Relaxed surfaces of Ca2Au5Zn5 (Pmmm)

Miller indices refer to the conventional cell with roughly a = 4.5 Å, b = 5.4 Å, c = 9.7 Å. A slab's termination, or an adsorbate's site, needn't be the most stable one. Unless it was free, the lattice is the bulk crystal's, which may come from another functional.

A (001) slab (10 Au, 4 Ca and 10 Zn atoms), relaxed in r2SCAN with the first 12 atoms held:
24
Lattice="4.3918 0 0 0 5.3284 0 0 0 32.6033" pbc="T T F"
Au 2.196 0 12.3
Ca 0 2.664 12.3
Au 0 0 14.07
Zn 2.196 1.342 14.696
Zn 2.196 3.986 14.696
Au 0 2.664 15.514
Ca 0 0 17.089
Zn 2.196 2.664 17.089
Au 0 2.664 18.665
Zn 2.196 1.342 19.483
Zn 2.196 3.986 19.483
Au 0 0 20.109
Ca 0 0 7.563
Zn 2.196 2.664 7.599
Au 0 2.664 9.005
Zn 2.196 1.343 9.938
Zn 2.196 3.985 9.938
Au 0 0 10.534
Ca 0 2.664 21.784
Au 2.196 0 21.915
Au 0 0 23.812
Zn 2.196 1.352 24.286
Zn 2.196 3.976 24.286
Au 0 2.664 24.674

A (001) slab (10 Au, 4 Ca and 10 Zn atoms), relaxed in r2SCAN with the first 12 atoms held:
24
Lattice="4.3918 0 0 0 5.3284 0 0 0 32.409" pbc="T T F"
Au 0 2.664 12.105
Zn 2.196 1.342 12.923
Zn 2.196 3.986 12.923
Au 0 0 13.55
Au 2.196 0 15.32
Ca 0 2.664 15.32
Au 0 0 17.089
Zn 2.196 1.342 17.716
Zn 2.196 3.986 17.716
Au 0 2.664 18.534
Ca 0 0 20.109
Zn 2.196 2.664 20.109
Au 0 0 7.702
Zn 2.196 1.322 8.146
Zn 2.196 4.006 8.146
Au 0 2.664 8.885
Zn 2.196 2.664 10.524
Ca 0 0 10.556
Au 0 2.664 21.674
Zn 2.196 1.355 22.49
Zn 2.196 3.973 22.49
Au 0 0 23.121
Ca 0 2.664 24.758
Au 2.196 0 24.869

A (010) slab (10 Au, 4 Ca and 10 Zn atoms), relaxed in r2SCAN with the first 12 atoms held:
24
Lattice="4.3918 0 0 0 9.5794 0 0 0 24.3549" pbc="T T F"
Ca 0 0 10.174
Au 0 3.02 10.174
Au 2.196 4.79 10.174
Au 0 6.56 10.174
Zn 2.196 2.393 11.517
Zn 2.196 7.186 11.517
Zn 2.196 0 12.838
Au 0 1.576 12.838
Ca 0 4.79 12.838
Au 0 8.004 12.838
Zn 2.196 2.393 14.16
Zn 2.196 7.186 14.16
Zn 2.196 0 7.473
Au 0 1.485 7.613
Au 0 8.095 7.613
Ca 0 4.79 7.741
Zn 2.196 2.504 8.622
Zn 2.196 7.075 8.622
Au 2.196 4.79 15.22
Ca 0 0 15.597
Au 0 3.001 15.648
Au 0 6.578 15.648
Zn 2.196 2.306 16.742
Zn 2.196 7.273 16.742

A (011) slab (30 Au, 12 Ca and 30 Zn atoms), relaxed in r2SCAN with the first 28 atoms held:
72
Lattice="8.7835 0 0 0 10.9616 0 0 0 28.9896" pbc="T T F"
Au 0 10.913 12.167
Au 4.392 10.913 12.167
Au 0 5.262 12.261
Au 4.392 5.262 12.261
Zn 2.196 1.151 13.035
Zn 6.588 1.151 13.035
Zn 2.196 3.885 13.027
Zn 6.588 3.885 13.027
Zn 2.196 6.619 13.019
Zn 6.588 6.619 13.019
Au 2.196 9.366 13.027
Au 6.588 9.366 13.027
Au 0 2.508 13.793
Au 4.392 2.508 13.793
Au 0 7.819 13.887
Au 4.392 7.819 13.887
Zn 2.196 2.436 15.345
Zn 6.588 2.436 15.345
Ca 0 5.18 15.355
Ca 4.392 5.18 15.355
Zn 2.196 7.924 15.365
Zn 6.588 7.924 15.365
Ca 0 10.661 15.355
Ca 4.392 10.661 15.355
Au 0 2.541 16.823
Au 4.392 2.541 16.823
Au 0 7.852 16.917
Au 4.392 7.852 16.917
Au 0 2.602 7.868
Au 4.392 2.591 7.885
Au 0 8.32 7.907
Zn 2.212 1.241 8.304
Zn 6.572 1.241 8.304
Zn 2.204 3.988 8.294
Zn 6.58 3.988 8.294
Zn 2.267 9.463 8.399
Zn 6.517 9.463 8.399
Au 2.231 6.923 8.694
Au 6.552 6.923 8.694
Au 4.392 10.794 9.039
Au 0 5.2 9.148
Au 4.392 5.233 9.127
Au 0 10.925 9.115
Ca 0 2.605 10.738
Ca 4.392 2.602 10.745
Zn 2.208 5.233 10.716
Zn 6.575 5.233 10.716
Ca 4.392 8.068 10.667
Zn 2.217 10.852 10.679
Zn 6.567 10.852 10.679
Ca 0 8.061 10.787
Au 2.195 0.947 17.649
Au 6.588 0.947 17.649
Zn 2.17 3.744 17.708
Zn 6.614 3.744 17.708
Zn 2.145 6.482 17.728
Zn 6.638 6.482 17.728
Zn 2.198 9.198 17.651
Zn 6.586 9.198 17.651
Au 4.392 5.134 18.268
Au 0 5.063 18.664
Au 0 10.368 18.714
Au 4.392 10.375 18.715
Ca 0 2.228 19.782
Ca 4.392 2.287 19.806
Ca 0 7.732 20.013
Ca 4.392 7.685 20.017
Zn 2.2 10.454 20.004
Zn 6.583 10.454 20.004
Zn 2.169 5.062 20.066
Zn 6.614 5.062 20.066
Au 4.392 4.938 21.254

A (120) slab (25 Au, 10 Ca and 25 Zn atoms), relaxed in r2SCAN with the first 14 atoms held:
60
Lattice="9.5794 0 0 0 10.2734 0 0 0 26.4092" pbc="T T F"
Zn 0 4.25 12.066
Au 4.79 9.387 12.066
Ca 0 0.991 13.205
Au 3.02 0.991 13.205
Au 6.56 0.991 13.205
Zn 2.393 3.565 13.196
Zn 7.186 3.565 13.196
Au 1.576 6.128 13.205
Ca 4.79 6.128 13.205
Au 8.004 6.128 13.205
Zn 2.393 8.691 13.213
Zn 7.186 8.691 13.213
Au 4.79 2.869 14.344
Zn 0 8.005 14.344
Au 4.79 1.742 8.09
Zn 2.361 1.169 8.617
Zn 7.218 1.169 8.617
Ca 0 3.781 8.609
Au 2.942 3.804 8.573
Au 6.638 3.804 8.573
Zn 2.27 6.347 8.63
Zn 7.309 6.347 8.63
Au 1.617 8.861 8.697
Au 7.963 8.861 8.697
Ca 4.79 8.984 8.782
Zn 0 0.476 9.671
Au 4.79 5.474 9.944
Au 1.529 2.356 10.931
Au 8.051 2.356 10.931
Zn 2.361 4.905 10.916
Zn 7.219 4.905 10.916
Ca 0 7.473 10.879
Au 3.065 7.476 10.949
Au 6.515 7.476 10.949
Ca 4.79 2.369 10.97
Zn 2.318 10.063 10.955
Zn 7.262 10.063 10.955
Au 3.05 4.792 15.449
Au 6.53 4.792 15.449
Zn 2.429 2.172 15.492
Zn 7.15 2.172 15.492
Ca 0 4.752 15.464
Zn 2.413 7.35 15.481
Zn 7.166 7.35 15.481
Au 1.526 9.902 15.472
Ca 4.79 9.903 15.476
Au 8.054 9.902 15.472
Zn 0 1.528 16.653
Au 4.79 6.643 16.718
Ca 4.79 3.438 17.617
Au 1.668 3.306 17.74
Au 7.911 3.306 17.74
Au 3.058 8.603 17.743
Au 6.521 8.603 17.743
Zn 2.518 0.819 17.789
Zn 7.061 0.819 17.789
Zn 2.305 5.974 17.755
Zn 7.274 5.974 17.755
Ca 0 8.446 17.772
Zn 0 5.152 18.516

A (012) slab (30 Au, 12 Ca and 30 Zn atoms), relaxed in r2SCAN:
72
Lattice="8.7835 0 0 0 14.3294 0 0 0 25.7063" pbc="T T F"
Ca 8.717 0.102 7.613
Au 8.768 3.06 8.226
Au 2.231 8.409 8.18
Au 4.38 3.144 8.353
Zn 2.172 4.561 8.407
Zn 6.59 4.581 8.436
Zn 2.23 11.01 8.63
Zn 6.582 11.597 8.556
Au 4.382 6.045 8.804
Au 8.779 5.984 8.822
Zn 6.568 1.958 9.144
Zn 2.191 1.959 9.159
Ca 4.613 9.178 9.543
Ca 8.602 9.168 9.526
Au 0.078 12.233 9.498
Au 4.347 12.244 9.589
Zn 2.194 6.633 10.129
Zn 6.587 6.68 10.083
Zn 2.217 13.671 10.068
Zn 6.573 13.706 10.111
Au 4.384 0.847 10.27
Au 0.01 0.813 10.444
Ca 0.01 3.986 11.03
Ca 4.382 4.02 11.052
Au 6.614 11.238 11.229
Au 2.189 11.342 11.337
Au 0.019 6.997 11.719
Au 4.38 7.024 11.735
Zn 2.226 1.394 11.811
Zn 6.566 1.399 11.81
Zn 6.595 8.52 12.045
Zn 2.203 8.523 12.111
Au 0.011 9.942 12.5
Au 4.397 9.967 12.505
Zn 6.589 5.947 12.833
Ca 4.391 13.133 12.817
Zn 2.198 5.941 12.873
Ca -0.001 13.085 12.89
Au 0.005 1.922 13.201
Au 4.403 1.946 13.206
Zn 6.595 3.366 13.595
Zn 2.203 3.368 13.662
Zn 2.174 10.49 13.896
Zn 6.618 10.494 13.895
Au 4.411 4.891 13.988
Au 8.771 4.864 13.972
Au 6.581 0.546 14.37
Au 2.222 0.65 14.477
Ca 4.402 7.902 14.676
Ca 8.774 7.868 14.654
Au 4.402 11.075 15.262
Au 8.776 11.041 15.436
Zn 2.195 5.208 15.623
Zn 6.586 5.255 15.577
Zn 2.181 12.512 15.595
Zn 6.608 12.547 15.639
Au 8.739 13.973 16.117
Ca 0.221 2.71 16.164
Ca 4.211 2.72 16.181
Au 4.47 13.985 16.208
Zn 6.582 9.929 16.547
Zn 2.176 9.93 16.562
Au 8.774 5.843 16.902
Au 4.387 5.904 16.884
Zn 6.621 0.878 17.077
Zn 2.19 0.291 17.151
Zn 2.198 7.307 17.27
Zn 6.564 7.328 17.299
Au 8.772 8.744 17.354
Au 6.623 3.479 17.526
Au 4.376 8.828 17.481
Ca 4.325 11.786 18.094

A (013) slab (20 Au, 8 Ca and 20 Zn atoms), relaxed in r2SCAN with the first 20 atoms held:
48
Lattice="4.3918 0 0 0 18.6358 0 0 0 25.989" pbc="T T F"
Au 0 7.589 11.476
Ca 0 4.394 11.625
Zn 2.196 9.062 11.629
Au 0 10.616 11.607
Ca 0 13.712 11.625
Au 0 16.807 11.643
Zn 2.196 18.361 11.621
Au 0 1.199 11.774
Zn 2.196 2.028 13.001
Au 2.196 6.679 12.994
Zn 2.196 11.33 12.988
Zn 2.196 15.997 12.994
Au 0 12.159 14.215
Au 0 15.187 14.346
Au 0 2.742 14.382
Zn 2.196 4.296 14.36
Ca 0 8.964 14.364
Zn 2.196 13.633 14.368
Ca 0 18.282 14.364
Au 0 5.769 14.513
Zn 2.196 1.916 7.726
Au 2.196 16.893 7.921
Au 0 3.005 8.516
Zn 2.196 4.536 8.829
Ca 0 9.121 8.946
Zn 2.196 13.678 8.886
Au 0 5.916 9.022
Au 0 12.228 9.028
Au 0 15.17 8.968
Ca 0 18.534 8.969
Zn 2.196 6.907 10.062
Zn 2.196 11.232 10.065
Zn 2.196 15.963 10.312
Au 2.196 2.355 10.363
Au 2.196 11.049 15.625
Zn 2.196 6.668 15.652
Zn 2.196 2.026 15.866
Zn 2.196 15.782 15.928
Au 0 1.067 16.931
Au 0 16.769 16.92
Ca 0 13.528 16.999
Ca 0 4.194 17.148
Au 0 7.36 17.145
Zn 2.196 8.869 17.122
Zn 2.196 18.233 17.053
Au 0 10.378 17.418
Zn 2.196 6.323 18.181
Zn 2.196 11.467 18.229

A (112) slab (20 Au, 8 Ca and 20 Zn atoms), relaxed in r2SCAN with the first 16 atoms held:
48
Lattice="6.905 0 0 -1.3185 11.7348 0 0 0 26.0878" pbc="T T F"
Au 0 10.285 11.325
Zn 4.473 9.288 11.649
Zn 1.679 3.423 11.651
Au 2.056 8.127 11.874
Zn 0.659 5.862 12.347
Ca 4.112 5.862 12.347
Au 6.168 3.598 12.82
Zn 3.751 2.437 13.045
Zn -0.361 8.302 13.043
Au 1.319 1.44 13.369
Ca 2.056 10.751 13.73
Au 5.508 10.751 13.73
Au 4.112 8.328 14.091
Zn 5.791 1.466 14.417
Zn 1.679 7.331 14.416
Au 6.168 6.17 14.64
Zn 6.515 0.464 7.744
Au -0.048 5.304 7.987
Au 5.725 2.743 8.404
Ca 2.033 2.86 8.385
Au 4.043 0.464 8.505
Zn 0.321 11.287 8.852
Zn 4.484 5.507 8.97
Au 4.826 10.077 9.157
Ca 0.009 7.857 9.475
Zn 3.568 7.799 9.611
Au 2.078 5.628 9.982
Zn 2.413 10.242 10.234
Zn -0.355 4.402 10.354
Au 4.076 3.435 10.588
Au 2.718 0.966 10.971
Ca 6.143 0.991 10.988
Zn 4.759 3.884 15.08
Ca 1.29 3.859 15.166
Au 3.381 1.556 15.559
Zn 0.956 0.436 15.77
Zn 3.761 6.35 15.901
Au 4.016 11.18 16.036
Ca -0.667 8.738 16.485
Au 2.612 8.732 16.584
Au 1.296 6.232 16.909
Zn 5.898 5.122 17.161
Zn 1.635 11.07 17.201
Au 3.407 4.146 17.346
Zn 1.954 2 17.806
Ca 5.443 1.946 17.866
Au -0.711 11.465 18.23
Zn 3.961 10.174 18.403

A (111) slab (20 Au, 8 Ca and 20 Zn atoms), relaxed in r2SCAN with the first 20 atoms held:
48
Lattice="6.905 0 0 2.7933 10.1612 0 0 0 27.2809" pbc="T T F"
Au 6.168 8.821 11.237
Au 1.319 3.923 11.302
Ca 3.374 1.69 12.309
Au 6.827 1.69 12.309
Zn 5.791 4.234 12.303
Zn 4.771 6.77 12.309
Ca 8.224 6.77 12.309
Zn 3.751 9.307 12.315
Au 8.224 9.617 13.316
Au 3.374 4.72 13.381
Zn 7.863 3.664 13.913
Zn 5.791 8.746 13.9
Au 3.374 7.69 14.432
Au 5.43 2.793 14.497
Ca 0.581 0.559 15.504
Au 4.034 0.559 15.504
Zn 2.998 3.103 15.498
Zn 1.978 5.64 15.504
Ca 5.43 5.64 15.504
Zn 7.863 8.177 15.51
Zn 1.489 1.005 7.648
Zn 6.425 6.012 7.675
Au 4.119 5.051 8.06
Au 8.932 10.061 8.13
Zn 3.748 0.323 9.009
Ca 4.087 7.916 8.958
Zn 7.597 7.941 9.035
Au 2.825 2.79 9.09
Ca 6.124 2.868 9.144
Zn 1.709 5.448 9.058
Au 1.409 0.595 10.215
Au 6.212 5.903 10.293
Zn 3.743 4.797 10.691
Zn 8.571 9.891 10.718
Au 7.553 3.594 16.588
Au 5.471 8.487 16.564
Zn 5.107 2.565 17.018
Zn 3.018 7.587 17.027
Au 7.504 6.554 17.707
Au 2.708 1.661 17.81
Au 3.723 9.738 18.412
Zn 6.103 4.531 18.644
Zn 5.076 6.847 18.624
Ca 7.509 9.583 18.619
Zn 7.233 2.005 18.762
Ca 2.67 4.507 18.785
Au 4.844 2.441 19.553
Au 2.733 7.338 19.569

A (013) slab (40 Au, 16 Ca and 40 Zn atoms), relaxed in r2SCAN:
96
Lattice="8.7835 0 0 0 18.6358 0 0 0 25.989" pbc="T T F"
Zn 2.196 6.857 7.811
Zn 2.196 11.358 7.76
Zn 2.196 1.626 8.018
Au 2.196 17.613 7.96
Au 0.012 2.98 8.789
Au 4.38 2.98 8.789
Zn 2.196 4.366 8.776
Ca 0.07 9.108 8.789
Ca 4.322 9.108 8.789
Zn 2.196 13.874 8.83
Zn 6.588 4.396 8.867
Au 0.007 5.905 8.938
Au 4.384 5.905 8.938
Au 0.009 12.285 8.868
Au 4.383 12.285 8.868
Zn 6.588 13.781 8.878
Au 4.41 15.302 8.998
Au 8.765 15.302 8.998
Ca 4.609 18.56 9.151
Ca 8.567 18.56 9.151
Zn 6.588 11.325 9.934
Zn 6.588 6.768 10.027
Zn 6.588 16.203 10.111
Au 6.588 2.086 10.23
Zn 2.196 16.169 10.165
Zn 2.196 11.437 10.317
Zn 2.196 6.624 10.396
Au 2.196 2.399 10.605
Zn 6.588 9.054 11.314
Au 4.405 7.587 11.439
Au 8.77 7.587 11.439
Au -0.001 10.567 11.516
Au 4.392 10.567 11.516
Ca 0.01 13.74 11.519
Ca 4.382 13.74 11.519
Zn 2.196 9.028 11.609
Ca 4.42 4.394 11.694
Ca 8.755 4.394 11.694
Au 0.028 16.826 11.706
Au 4.364 16.826 11.706
Zn 6.588 18.359 11.692
Zn 2.196 18.372 11.786
Au 0.008 1.207 11.925
Au 4.384 1.207 11.925
Zn 6.588 11.373 12.732
Au 6.588 6.599 12.88
Zn 6.588 2.085 13.003
Zn 2.196 11.273 12.986
Zn 2.196 15.986 13.031
Zn 6.588 16.008 12.958
Au 2.196 6.759 13.109
Zn 2.196 1.985 13.257
Au 4.399 12.151 14.064
Au 8.776 12.151 14.064
Zn 6.588 13.621 14.203
Ca 0.028 8.964 14.295
Ca 4.363 8.964 14.295
Zn 2.196 13.635 14.297
Au 4.42 15.167 14.283
Au 8.756 15.167 14.283
Zn 6.588 4.33 14.38
Au 0.001 2.791 14.473
Au 4.391 2.791 14.473
Ca 4.402 18.254 14.47
Ca 8.774 18.254 14.47
Au 0.013 5.771 14.55
Au 4.378 5.771 14.55
Zn 2.196 4.304 14.675
Au 6.588 10.959 15.384
Zn 6.588 6.734 15.593
Zn 6.588 1.921 15.672
Au 2.196 11.272 15.759
Zn 6.588 15.825 15.824
Zn 2.196 15.79 15.878
Zn 2.196 6.59 15.962
Zn 2.196 2.033 16.055
Ca 0.217 13.434 16.838
Ca 4.175 13.434 16.838
Au 0.018 16.692 16.991
Au 4.373 16.692 16.991
Au 4.401 1.073 17.121
Au 8.775 1.073 17.121
Au 4.399 7.453 17.05
Au 8.776 7.453 17.05
Zn 2.196 8.962 17.122
Zn 2.196 18.213 17.111
Ca 4.461 4.25 17.2
Ca 8.714 4.25 17.2
Zn 6.588 8.992 17.213
Au 4.403 10.378 17.2
Au 8.772 10.378 17.2
Zn 6.588 18.12 17.159
Zn 6.588 11.732 17.971
Au 6.588 14.381 18.029
Zn 6.588 2 18.229
Zn 6.588 6.501 18.178

A (120) slab (50 Au, 20 Ca and 50 Zn atoms), relaxed in r2SCAN:
120
Lattice="10.2734 0 0 0 19.1588 0 0 0 26.4092" pbc="T T F"
Zn 0.584 0.092 7.876
Au 5.519 14.334 8.07
Ca 7.573 0.108 8.607
Zn 4.93 2.562 8.637
Au 7.432 6.438 8.645
Ca 7.546 9.468 8.634
Zn 4.938 11.898 8.598
Zn 10.115 11.882 8.6
Au 7.558 12.448 8.559
Au 7.508 16.256 8.598
Zn 4.91 16.774 8.588
Zn 10.049 16.925 8.62
Au 2.453 1.699 8.68
Zn 10.061 2.354 8.673
Au 7.397 3.164 8.671
Zn 4.944 7.065 8.658
Zn 10.113 7.217 8.68
Au 2.396 7.857 8.681
Au 2.358 11.208 8.679
Au 2.39 17.56 8.681
Ca 2.302 4.782 8.827
Ca 2.482 14.372 8.764
Zn 4.247 0.014 9.701
Zn 4.19 9.562 9.713
Au 9.383 4.77 9.787
Au 9.256 14.381 9.815
Ca 0.943 9.555 10.822
Au 6.125 1.535 10.942
Zn 3.577 2.419 10.937
Zn 8.678 2.371 10.923
Zn 8.648 7.156 10.907
Au 6.11 11.083 10.921
Zn 3.549 11.911 10.942
Zn 8.665 11.971 10.892
Au 0.959 12.646 10.929
Ca 6.141 14.36 10.95
Au 0.967 16.108 10.904
Zn 3.562 16.794 10.927
Zn 8.688 16.802 10.908
Au 6.126 17.651 10.903
Ca 1.005 0.014 10.969
Au 0.959 3.037 11.022
Ca 6.092 4.797 10.962
Au 0.945 6.505 11.044
Zn 3.548 7.207 10.952
Au 6.098 8.046 10.963
Zn 8.048 0.005 12.028
Zn 8.05 9.565 11.997
Au 2.909 14.365 11.987
Au 2.916 4.792 12.06
Zn 7.313 11.969 13.149
Ca 9.88 14.366 13.144
Zn 7.316 16.765 13.146
Ca 4.751 -0.001 13.192
Zn 7.343 2.415 13.188
Au 4.762 3.01 13.215
Au 4.751 6.567 13.237
Zn 7.341 7.156 13.188
Au 9.879 8.014 13.207
Ca 4.741 9.579 13.217
Au 9.892 11.14 13.153
Zn 2.149 11.994 13.221
Au 4.73 12.589 13.194
Au 4.742 16.147 13.172
Zn 2.151 16.735 13.221
Au 9.887 17.593 13.202
Au 9.873 1.561 13.256
Zn 2.179 2.389 13.26
Ca 9.885 4.787 13.265
Zn 2.177 7.186 13.263
Au 6.576 14.372 14.349
Au 6.583 4.785 14.422
Zn 1.444 9.585 14.381
Zn 1.442 19.144 14.412
Ca 8.487 9.594 15.44
Au 8.533 12.616 15.387
Ca 3.401 14.376 15.447
Au 8.547 16.084 15.365
Au 3.394 17.625 15.446
Au 3.383 1.504 15.488
Zn 5.943 2.332 15.467
Zn 0.827 2.392 15.517
Au 8.533 3.067 15.48
Ca 3.352 4.78 15.459
Au 8.525 6.528 15.505
Zn 0.804 7.222 15.501
Zn 5.93 7.215 15.483
Au 3.367 8.072 15.507
Au 3.368 11.115 15.468
Zn 0.814 11.95 15.486
Zn 5.916 11.998 15.472
Zn 0.844 16.736 15.502
Zn 5.944 16.786 15.457
Ca 8.549 19.134 15.587
Au 0.236 4.802 16.594
Au 0.11 14.349 16.622
Zn 5.246 9.593 16.708
Zn 5.302 19.142 16.696
Ca 7.01 4.792 17.645
Ca 7.19 14.361 17.582
Au 7.134 1.629 17.73
Au 7.102 7.981 17.728
Au 7.039 11.279 17.729
Zn 9.705 11.933 17.736
Au 2.095 12.743 17.739
Zn 9.653 16.796 17.729
Au 7.096 17.436 17.728
Zn 4.554 2.319 17.812
Zn 9.651 2.302 17.809
Au 1.934 2.869 17.85
Au 1.984 6.677 17.811
Zn 4.583 7.195 17.821
Zn 9.717 7.346 17.789
Ca 1.919 9.687 17.802
Zn 4.562 12.142 17.773
Au 2.06 16.017 17.764
Zn 4.548 16.645 17.751
Ca 1.946 19.047 17.775
Au 3.973 4.755 18.339
Zn 8.908 9.671 18.533
